Relaxed structures: P4/mmm MnPt(101) on P4/mmm MnIr(101)

1 cell of MnPt(101) on 1 of MnIr(101), with [1-1-1] along [1-1-1]; the film is strained by −2.1% and −3.4% in the plane and +3.1% along its normal. The learned potential PET-MAD placed the film on the substrate, for up to three pairs of terminations. DFT then relaxed up to 6 Å on each side of the interface, with the rest of the substrate held and the rest of the film rigid, and the same atoms of each slab alone.

The strained slab of P4/mmm MnPt(101) alone (12 Mn and 12 Pt atoms), relaxed in r2SCAN+rVV10:
24
Lattice="5.2759 0 0 2.454 4.6704 0 0 0 25.6" pbc="T T F"
Mn 1.303 0.782 7.044
Mn 5.168 3.118 7.044
Pt 3.925 0.773 7.211
Pt 2.514 3.108 7.211
Mn 2.821 1.7 9.404
Pt 5.472 1.707 9.417
Pt 4.061 4.043 9.417
Mn 6.686 4.035 9.404
Mn 0.367 0.217 11.675
Pt 3.006 0.217 11.696
Pt 1.596 2.553 11.696
Mn 4.232 2.552 11.675
Mn 1.787 1.075 13.951
Pt 4.425 1.075 13.951
Pt 3.014 3.41 13.951
Mn 5.652 3.41 13.951
Mn 3.236 1.95 16.254
Pt 5.874 1.95 16.254
Pt 4.463 4.285 16.254
Mn 7.101 4.285 16.254
Mn 0.82 0.49 18.557
Pt 3.458 0.49 18.557
Pt 2.047 2.825 18.557
Mn 4.685 2.825 18.557
